Relaxed structures from a DFT study of these cases:
- the reaction Ni(PF3)* + PF3(g) → Ni(PF3)2* at a top Ni atom (originally bonded to 5 Cl) on NiCl2(10-14)
- the reaction Ni(PF3)2* + 2 Cl* → Ni vacancy + NiCl2(PF3)2(g) at a top Ni atom (originally bonded to 5 Cl) on NiCl2(10-14)
- the reaction Ni* + 2 Cl* → Ni vacancy + NiCl2(g) at a top Ni atom (originally bonded to 5 Cl) on NiCl2(10-14)
- the reaction Ni* + 2 Cl* + 2 PF3(g) → Ni vacancy + NiCl2(PF3)2(g) at a top Ni atom (originally bonded to 5 Cl) on NiCl2(10-14)
- the etch reaction NiCl2(s) + 2 PF3(g) → NiCl2(PF3)2(g) of bulk NiCl2 (R-3m)
- a top Ni atom (originally bonded to 5 Cl) carrying 1 PF3 on NiCl2(10-14)
- a top Ni atom (originally bonded to 5 Cl) carrying 2 PF3 on NiCl2(10-14)

They can include metastable forms and reference structures, such as a clean host or a free molecule. Learned potentials proposed many of the starting structures, and made any amorphous part.

A slab (48 Cl, 6 F, 24 Ni and 2 P atoms, net moment 48 μB), relaxed in r2SCAN+rVV10 with the first 18 atoms held:
80
Lattice="12.4831 0 0 -4.6805 11.5724 0 0 0 27.5" pbc="T T F"
Cl 9.55 1.821 6
Cl 6.689 3.749 6
Cl 3.828 5.678 6
Cl 0.968 7.607 6
Cl -1.893 9.536 6
Cl 7.73 11.464 6
Cl 4.924 1.132 6.312
Cl 2.064 3.06 6.312
Cl -0.797 4.989 6.312
Cl 8.825 6.918 6.312
Cl 5.965 8.847 6.312
Cl 3.104 10.775 6.312
Ni 7.295 1.563 6.384
Ni 4.435 3.492 6.384
Ni 1.574 5.42 6.384
Ni -1.287 7.349 6.384
Ni 8.336 9.278 6.384
Ni 5.475 11.207 6.384
Ni 4.86 1.045 8.72
Cl 7.218 1.446 8.7
Ni 2.016 2.989 8.73
Cl 4.38 3.389 8.704
Ni -0.847 4.916 8.713
Cl 1.521 5.33 8.696
Ni 8.776 6.847 8.732
Cl -1.35 7.267 8.695
Ni 5.909 8.756 8.72
Cl 8.263 9.187 8.704
Ni 3.03 10.666 8.684
Cl 5.396 11.092 8.7
Cl 2.503 0.653 8.82
Cl -0.316 2.583 8.779
Cl 9.275 4.535 8.779
Cl 6.429 6.423 8.822
Cl 3.558 8.325 8.755
Cl 0.661 10.278 8.756
Cl 2.974 10.582 11.032
Cl 4.853 1 11.111
Cl 9.806 2.203 11.13
Cl 1.998 2.963 11.121
Cl -0.844 4.922 11.076
Cl 8.76 6.822 11.123
Ni 3.523 8.287 11.146
Cl 5.868 8.732 11.112
Ni 0.639 10.23 11.146
Ni 2.497 0.648 11.224
Ni -0.387 2.576 11.179
Ni 9.295 4.465 11.18
Ni 6.427 6.417 11.225
Cl 1.156 7.885 11.235
Cl 4.071 5.971 11.289
Cl -1.714 9.87 11.29
Cl 0.148 0.237 11.458
Cl 6.928 4.083 11.459
F 7.648 1.18 13.025
F 4.984 11.392 13.027
Cl -0.287 2.689 13.553
Cl 9.364 4.6 13.555
Ni 4.052 5.978 13.611
Ni 1.145 7.871 13.557
Cl 3.511 8.322 13.576
Ni -1.699 9.857 13.612
Cl 0.677 10.233 13.575
Cl 2.59 0.681 13.656
Cl 6.422 6.513 13.656
Ni 0.265 0.392 13.847
P 8.939 0.919 13.845
Ni 7.025 4.249 13.846
Cl 1.789 5.704 14.015
Cl -1.105 7.656 14.015
Cl 4.756 3.857 14.147
Cl -3.929 9.715 14.151
Ni 10.102 2.642 14.771
F 8.326 0.013 14.941
Cl 11.319 0.64 15.72
Cl 7.784 3.02 15.718
P -1.537 3.895 16.479
F -0.006 4.039 16.621
F -1.972 5.37 16.618
F 10.588 3.37 17.888

A slab (48 Cl, 6 F, 24 Ni and 2 P atoms, net moment 48 μB), relaxed in r2SCAN+rVV10 with the first 18 atoms held:
80
Lattice="12.4831 0 0 -4.6805 11.5724 0 0 0 27.5" pbc="T T F"
Cl 9.55 1.821 6
Cl 6.689 3.749 6
Cl 3.828 5.678 6
Cl 0.968 7.607 6
Cl -1.893 9.536 6
Cl 7.73 11.464 6
Cl 4.924 1.132 6.312
Cl 2.064 3.06 6.312
Cl -0.797 4.989 6.312
Cl 8.825 6.918 6.312
Cl 5.965 8.847 6.312
Cl 3.104 10.775 6.312
Ni 7.295 1.563 6.384
Ni 4.435 3.492 6.384
Ni 1.574 5.42 6.384
Ni -1.287 7.349 6.384
Ni 8.336 9.278 6.384
Ni 5.475 11.207 6.384
Ni 4.861 1.045 8.72
Cl 7.219 1.446 8.7
Ni 2.016 2.988 8.731
Cl 4.379 3.39 8.704
Ni -0.847 4.916 8.713
Cl 1.521 5.331 8.695
Ni 8.777 6.847 8.731
Cl -1.349 7.266 8.695
Ni 5.909 8.755 8.72
Cl 8.263 9.188 8.704
Ni 3.031 10.666 8.683
Cl 5.396 11.092 8.7
Cl 2.503 0.652 8.822
Cl -0.315 2.584 8.779
Cl 9.275 4.534 8.779
Cl 6.429 6.423 8.821
Cl 3.559 8.324 8.755
Cl 0.662 10.277 8.755
Cl 2.974 10.582 11.032
Cl 4.855 0.999 11.111
Cl 9.808 2.203 11.131
Cl 1.999 2.964 11.123
Cl -0.842 4.922 11.076
Cl 8.76 6.822 11.122
Ni 3.523 8.286 11.146
Cl 5.869 8.732 11.11
Ni 0.64 10.23 11.146
Ni 2.498 0.649 11.225
Ni -0.385 2.577 11.18
Ni 9.295 4.465 11.179
Ni 6.427 6.416 11.225
Cl 1.155 7.886 11.235
Cl 4.071 5.97 11.289
Cl -1.712 9.87 11.291
Cl 0.147 0.238 11.459
Cl 6.927 4.082 11.456
F 7.649 1.177 13.027
F 4.985 11.389 13.028
Cl -0.287 2.691 13.554
Cl 9.362 4.601 13.551
Ni 4.053 5.978 13.611
Ni 1.145 7.869 13.557
Cl 3.511 8.322 13.575
Ni -1.698 9.857 13.613
Cl 0.677 10.233 13.575
Cl 2.59 0.681 13.655
Cl 6.422 6.513 13.656
Ni 0.264 0.392 13.847
P 8.94 0.917 13.847
Ni 7.025 4.248 13.845
Cl 1.79 5.703 14.014
Cl -1.104 7.655 14.018
Cl 4.755 3.856 14.147
Cl -3.928 9.714 14.151
Ni 10.104 2.642 14.771
F 8.329 0.011 14.944
Cl 11.32 0.639 15.72
Cl 7.785 3.021 15.718
P -1.544 3.904 16.475
F -0.015 4.079 16.607
F -2.006 5.37 16.618
F 10.602 3.372 17.886

A slab (48 Cl, 6 F, 24 Ni and 2 P atoms, net moment 46 μB), relaxed in r2SCAN+rVV10 with the first 18 atoms held:
80
Lattice="12.4831 0 0 -4.6805 11.5724 0 0 0 27.5" pbc="T T F"
Cl 9.55 1.821 6
Cl 6.689 3.749 6
Cl 3.828 5.678 6
Cl 0.968 7.607 6
Cl -1.893 9.536 6
Cl 7.73 11.464 6
Cl 4.924 1.132 6.312
Cl 2.064 3.06 6.312
Cl -0.797 4.989 6.312
Cl 8.825 6.918 6.312
Cl 5.965 8.847 6.312
Cl 3.104 10.775 6.312
Ni 7.295 1.563 6.384
Ni 4.435 3.492 6.384
Ni 1.574 5.42 6.384
Ni -1.287 7.349 6.384
Ni 8.336 9.278 6.384
Ni 5.475 11.207 6.384
Cl 2.524 0.637 8.743
Ni 4.877 1.053 8.699
Cl 7.227 1.463 8.697
Ni 1.99 2.973 8.721
Cl 4.356 3.386 8.701
Ni -0.873 4.886 8.741
Cl 1.492 5.31 8.704
Ni 8.763 6.812 8.734
Cl -1.362 7.235 8.707
Cl 3.553 8.367 8.744
Ni 5.909 8.759 8.714
Cl 8.264 9.164 8.704
Cl 0.701 10.289 8.746
Ni 3.056 10.701 8.707
Cl 5.412 11.098 8.699
Cl -0.341 2.566 8.763
Cl 9.266 4.501 8.768
Cl 6.406 6.432 8.766
Ni 2.517 0.596 11.107
Cl 4.855 0.985 11.088
Cl 9.747 2.094 11.129
Cl 1.947 2.887 11.112
Cl -0.906 4.816 11.138
Cl 8.707 6.743 11.124
Ni 3.505 8.304 11.124
Cl 5.85 8.71 11.111
Ni 0.668 10.228 11.121
Cl 3.007 10.63 11.1
Cl 0.157 0.126 11.19
Ni -0.458 2.48 11.179
Cl 6.816 4.045 11.245
Ni 9.212 4.347 11.188
Cl 3.986 5.982 11.161
Ni 6.363 6.368 11.16
Cl 1.144 7.89 11.162
Cl -1.689 9.819 11.186
Ni 0.381 0.172 13.46
Ni 3.895 5.893 13.471
Ni 1.07 7.791 13.477
Ni -1.703 9.739 13.498
Cl 2.631 0.542 13.558
Cl -0.391 2.254 13.61
Ni 6.733 4.044 13.634
Cl 9.114 4.404 13.563
Cl 6.249 6.372 13.577
Cl 3.432 8.248 13.559
Cl 0.641 10.144 13.557
F 5.128 11.552 13.575
Cl 7.123 1.652 13.744
Cl 4.438 3.72 13.827
Cl 1.641 5.623 13.883
Cl -1.187 7.555 13.902
Cl 8.488 9.594 13.985
P 9.441 0.577 14.944
Ni 8.604 2.45 15.149
F 3.831 11.04 15.477
F 10.726 0.211 15.738
Cl 7.1 3.861 16.047
P 9.836 3.256 16.601
F 10.066 4.769 16.585
F 11.293 2.764 16.711
F 9.382 3.034 18.056

A slab (48 Cl, 6 F, 24 Ni and 2 P atoms, net moment 46 μB), relaxed in r2SCAN+rVV10 with the first 18 atoms held:
80
Lattice="12.4831 0 0 -4.6805 11.5724 0 0 0 27.5" pbc="T T F"
Cl 9.55 1.821 6
Cl 6.689 3.749 6
Cl 3.828 5.678 6
Cl 0.968 7.607 6
Cl -1.893 9.536 6
Cl 7.73 11.464 6
Cl 4.924 1.132 6.312
Cl 2.064 3.06 6.312
Cl -0.797 4.989 6.312
Cl 8.825 6.918 6.312
Cl 5.965 8.847 6.312
Cl 3.104 10.775 6.312
Ni 7.295 1.563 6.384
Ni 4.435 3.492 6.384
Ni 1.574 5.42 6.384
Ni -1.287 7.349 6.384
Ni 8.336 9.278 6.384
Ni 5.475 11.207 6.384
Cl 2.525 0.638 8.743
Ni 4.878 1.053 8.699
Cl 7.227 1.463 8.697
Ni 1.991 2.974 8.719
Cl 4.358 3.386 8.702
Ni -0.872 4.886 8.739
Cl 1.493 5.312 8.705
Ni 8.763 6.812 8.734
Cl -1.363 7.235 8.707
Cl 3.553 8.366 8.746
Ni 5.909 8.76 8.713
Cl 8.265 9.164 8.703
Cl 0.701 10.288 8.745
Ni 3.056 10.7 8.706
Cl 5.411 11.099 8.699
Cl -0.341 2.567 8.762
Cl 9.264 4.5 8.769
Cl 6.407 6.431 8.769
Ni 2.518 0.597 11.105
Cl 4.855 0.984 11.087
Cl 9.747 2.093 11.13
Cl 1.947 2.889 11.109
Cl -0.91 4.816 11.137
Cl 8.708 6.744 11.126
Ni 3.504 8.302 11.124
Cl 5.851 8.712 11.11
Ni 0.667 10.226 11.12
Cl 3.005 10.628 11.1
Cl 0.159 0.126 11.187
Ni -0.456 2.479 11.178
Cl 6.82 4.045 11.247
Ni 9.213 4.348 11.188
Cl 3.986 5.982 11.159
Ni 6.364 6.37 11.16
Cl 1.141 7.889 11.164
Cl -1.689 9.817 11.187
Ni 0.38 0.175 13.458
Ni 3.898 5.889 13.469
Ni 1.068 7.787 13.477
Ni -1.702 9.736 13.497
Cl 2.632 0.543 13.553
Cl -0.392 2.256 13.609
Ni 6.736 4.044 13.634
Cl 9.117 4.405 13.562
Cl 6.251 6.374 13.573
Cl 3.432 8.246 13.555
Cl 0.639 10.141 13.559
F 5.129 11.552 13.573
Cl 7.127 1.649 13.743
Cl 4.442 3.719 13.828
Cl 1.644 5.619 13.88
Cl -1.188 7.552 13.906
Cl 8.488 9.596 13.984
P 9.44 0.577 14.942
Ni 8.606 2.451 15.148
F 3.829 11.041 15.475
F 10.724 0.209 15.736
Cl 7.101 3.864 16.044
P 9.838 3.255 16.6
F 10.066 4.768 16.589
F 11.295 2.765 16.711
F 9.383 3.029 18.055

A slab (48 Cl, 6 F, 24 Ni and 2 P atoms, net moment 48 μB), relaxed in r2SCAN+rVV10 with the first 18 atoms held:
80
Lattice="12.4831 0 0 -4.6805 11.5724 0 0 0 27.5" pbc="T T F"
Cl 9.55 1.821 6
Cl 6.689 3.749 6
Cl 3.828 5.678 6
Cl 0.968 7.607 6
Cl -1.893 9.536 6
Cl 7.73 11.464 6
Cl 4.924 1.132 6.312
Cl 2.064 3.06 6.312
Cl -0.797 4.989 6.312
Cl 8.825 6.918 6.312
Cl 5.965 8.847 6.312
Cl 3.104 10.775 6.312
Ni 7.295 1.563 6.384
Ni 4.435 3.492 6.384
Ni 1.574 5.42 6.384
Ni -1.287 7.349 6.384
Ni 8.336 9.278 6.384
Ni 5.475 11.207 6.384
Ni 4.873 1.06 8.704
Cl 7.234 1.471 8.696
Ni 2.004 2.985 8.726
Cl 4.373 3.399 8.697
Ni -0.864 4.896 8.745
Cl 1.498 5.318 8.699
Ni 8.772 6.822 8.746
Cl -1.36 7.237 8.702
Cl 3.568 8.357 8.734
Ni 5.917 8.767 8.716
Cl 8.274 9.176 8.702
Cl 0.684 10.296 8.725
Ni 3.047 10.691 8.68
Cl 5.412 11.115 8.697
Cl 2.512 0.66 8.781
Cl -0.357 2.569 8.845
Cl 6.432 6.431 8.809
Cl 9.273 4.48 8.855
Cl 3.001 10.64 11.023
Cl 4.87 1.007 11.081
Cl 2.024 2.962 11.105
Cl -0.871 4.882 11.134
Cl 8.751 6.811 11.137
Ni 3.523 8.329 11.12
Cl 5.871 8.762 11.097
Ni 0.661 10.243 11.106
Ni 2.525 0.636 11.168
Cl 4.044 6.017 11.208
Ni 6.403 6.436 11.215
Cl 1.162 7.91 11.161
Cl -1.69 9.86 11.196
Ni -0.335 2.575 11.256
Ni 9.262 4.457 11.273
Cl 0.169 0.239 11.365
Cl 6.901 4.098 11.425
Cl 9.809 2.101 11.572
Ni 3.953 6.012 13.528
Ni 1.105 7.847 13.483
Cl 3.461 8.332 13.539
Ni -1.68 9.78 13.517
Cl 0.643 10.192 13.536
Cl 2.639 0.619 13.582
Cl -0.141 2.673 13.632
Cl 9.273 4.532 13.615
Cl 6.328 6.563 13.619
Ni 0.34 0.27 13.69
F 3.376 11.423 13.721
F 6.639 1.697 13.761
Ni 6.821 4.312 13.844
Cl 4.536 3.874 13.929
Cl 1.706 5.698 13.918
Cl -1.135 7.581 13.893
Cl -3.882 9.599 14.01
Ni 10.008 2.29 14.11
P 7.973 1.23 14.418
Cl 10.791 0.083 14.652
F 7.52 0.734 15.807
Cl 7.233 3.745 15.964
P 10.37 2.872 16.319
F -0.672 2.51 16.771
F 10.333 4.342 16.777
F 9.582 2.164 17.443

A slab (48 Cl, 6 F, 24 Ni and 2 P atoms, net moment 46 μB), relaxed in r2SCAN+rVV10 with the first 18 atoms held:
80
Lattice="12.4831 0 0 -4.6805 11.5724 0 0 0 27.5" pbc="T T F"
Cl 9.55 1.821 6
Cl 6.689 3.749 6
Cl 3.828 5.678 6
Cl 0.968 7.607 6
Cl -1.893 9.536 6
Cl 7.73 11.464 6
Cl 4.924 1.132 6.312
Cl 2.064 3.06 6.312
Cl -0.797 4.989 6.312
Cl 8.825 6.918 6.312
Cl 5.965 8.847 6.312
Cl 3.104 10.775 6.312
Ni 7.295 1.563 6.384
Ni 4.435 3.492 6.384
Ni 1.574 5.42 6.384
Ni -1.287 7.349 6.384
Ni 8.336 9.278 6.384
Ni 5.475 11.207 6.384
Cl 2.524 0.638 8.742
Ni 4.878 1.052 8.698
Cl 7.228 1.463 8.698
Ni 1.991 2.974 8.719
Cl 4.358 3.384 8.701
Ni -0.872 4.888 8.737
Cl 1.495 5.311 8.705
Ni 8.763 6.813 8.73
Cl -1.361 7.236 8.706
Cl 3.552 8.367 8.743
Ni 5.909 8.76 8.711
Cl 8.265 9.167 8.704
Cl 0.7 10.289 8.744
Ni 3.056 10.701 8.705
Cl 5.411 11.099 8.699
Cl -0.341 2.567 8.764
Cl 9.264 4.499 8.764
Cl 6.405 6.433 8.764
Ni 2.518 0.596 11.106
Cl 4.853 0.986 11.087
Cl 9.745 2.092 11.128
Cl 1.947 2.886 11.11
Cl -0.909 4.816 11.133
Cl 8.707 6.745 11.118
Ni 3.504 8.302 11.121
Cl 5.85 8.711 11.108
Ni 0.667 10.226 11.119
Cl 3.004 10.627 11.099
Cl 0.16 0.124 11.186
Ni -0.459 2.477 11.177
Cl 6.815 4.044 11.243
Ni 9.211 4.348 11.182
Cl 3.986 5.982 11.157
Ni 6.364 6.368 11.157
Cl 1.142 7.888 11.161
Cl -1.689 9.819 11.185
Ni 0.38 0.173 13.46
Ni 3.897 5.889 13.468
Ni 1.068 7.787 13.475
Ni -1.704 9.738 13.499
Cl 2.63 0.544 13.555
Cl -0.398 2.252 13.609
Ni 6.739 4.045 13.63
Cl 9.115 4.401 13.552
Cl 6.25 6.375 13.571
Cl 3.432 8.245 13.553
Cl 0.641 10.141 13.555
F 5.117 11.547 13.562
Cl 7.12 1.646 13.754
Cl 4.443 3.719 13.83
Cl 1.643 5.619 13.877
Cl -1.186 7.555 13.906
Cl 8.488 9.595 13.988
P 9.438 0.565 14.935
Ni 8.603 2.438 15.159
F 3.828 11.03 15.471
F 10.726 0.192 15.719
Cl 7.114 3.869 16.04
P 9.848 3.237 16.604
F 10.117 4.743 16.561
F 11.291 2.709 16.734
F 9.38 3.055 18.061

A molecule (2 Cl, 6 F, 1 Ni and 2 P atoms), relaxed in r2SCAN+rVV10:
11
pbc="F F F"
Ni -0.002 -0.002 0.003
Cl -1.209 1.581 0.757
Cl 1.208 -1.583 -0.755
P -1.573 -0.262 -1.392
F -2.971 -0.57 -0.82
F -1.479 -1.378 -2.455
F -1.895 0.937 -2.307
P 1.572 0.261 1.393
F 1.472 1.367 2.465
F 2.963 0.59 0.814
F 1.914 -0.941 2.296

A molecule (2 Cl, 6 F, 1 Ni and 2 P atoms), relaxed in r2SCAN+rVV10:
11
pbc="F F F"
Ni -0.258 -0.486 0.725
Cl 0.877 -1.191 2.418
Cl -2.188 -1.279 1.27
P -1.433 0.136 -0.842
F -2.107 -0.93 -1.723
F -0.753 0.96 -1.971
F -2.602 1.092 -0.547
P 1.624 0.224 0.303
F 2.263 1.232 1.275
F 1.813 1.033 -1.011
F 2.764 -0.79 0.102

A molecule (2 Cl, 6 F, 1 Ni and 2 P atoms, net moment 2 μB), relaxed in r2SCAN+rVV10:
11
pbc="F F F"
Ni -0.955 -0.473 -0.165
Cl -1.254 -2.199 1.077
Cl -2.025 0.611 -1.686
P 0.956 -0.921 -1.088
F 2.124 -1.37 -0.181
F 1.667 0.176 -1.914
F 0.941 -2.074 -2.113
P -0.467 1.153 1.185
F 0.464 0.888 2.392
F -1.668 1.803 1.901
F 0.217 2.406 0.592

A molecule (2 Cl, 6 F, 1 Ni and 2 P atoms, net moment 2 μB), relaxed in r2SCAN+rVV10:
11
pbc="F F F"
Ni -0.008 -0.014 0.013
Cl 0.242 1.951 0.917
Cl 0.425 -0.787 -1.976
P 1.964 -0.726 0.812
F 2.445 -2.179 0.582
F 2.335 -0.551 2.305
F 3.124 0.049 0.154
P -2.142 0.415 -0.529
F -3.139 0.974 0.516
F -3.031 -0.66 -1.202
F -2.215 1.529 -1.592
